Relaxed structures: Zr5MnSb3

In Zr5MnSb3, the spins of the Mn atoms were started parallel, alternating in sign from one plane of Mn to the next, or absent. The atoms, the lattice and the sizes of the moments relaxed in each state.

Zr5MnSb3 (P63/mcm), spins ferromagnetic, relaxed in PBEsol (VASP):
{"group": "P6_3/mcm", "cell": {"a": 8.561, "c": 5.738}, "sites": [["Mn", "2b", 0, 0, 0], ["Sb", "6g", 0, 0.3903, 0.75], ["Zr", "4d", "1/3", "2/3", 0], ["Zr", "6g", 0, 0.2551, 0.25]]}

Zr5MnSb3 (P63/mcm), spins alternating (0001) planes, relaxed in r2SCAN (VASP):
{"group": "P6_3/mcm", "cell": {"a": 8.692, "c": 5.833}, "sites": [["Mn", "2b", 0, 0, 0], ["Sb", "6g", 0, 0.3803, 0.75], ["Zr", "4d", "1/3", "2/3", 0], ["Zr", "6g", 0, 0.2739, 0.25]]}

Zr5MnSb3 (P63/mcm), spins alternating (0001) planes, relaxed in PBEsol (VASP):
{"group": "P6_3/mcm", "cell": {"a": 8.558, "c": 5.74}, "sites": [["Mn", "2b", 0, 0, 0], ["Sb", "6g", 0, 0.395, 0.75], ["Zr", "4d", "1/3", "2/3", 0], ["Zr", "6g", 0, 0.2487, 0.25]]}

Zr5MnSb3 (P63/mcm), no spin, relaxed in r2SCAN (VASP):
{"group": "P6_3/mcm", "cell": {"a": 8.645, "c": 5.794}, "sites": [["Mn", "2b", 0, 0, 0], ["Sb", "6g", 0, 0.3947, 0.75], ["Zr", "4d", "1/3", "2/3", 0], ["Zr", "6g", 0, 0.2484, 0.25]]}

Zr5MnSb3 (P63/mcm), no spin, relaxed in PBEsol (VASP):
{"group": "P6_3/mcm", "cell": {"a": 8.557, "c": 5.74}, "sites": [["Mn", "2b", 0, 0, 0], ["Sb", "6g", 0, 0.395, 0.75], ["Zr", "4d", "1/3", "2/3", 0], ["Zr", "6g", 0, 0.2488, 0.25]]}
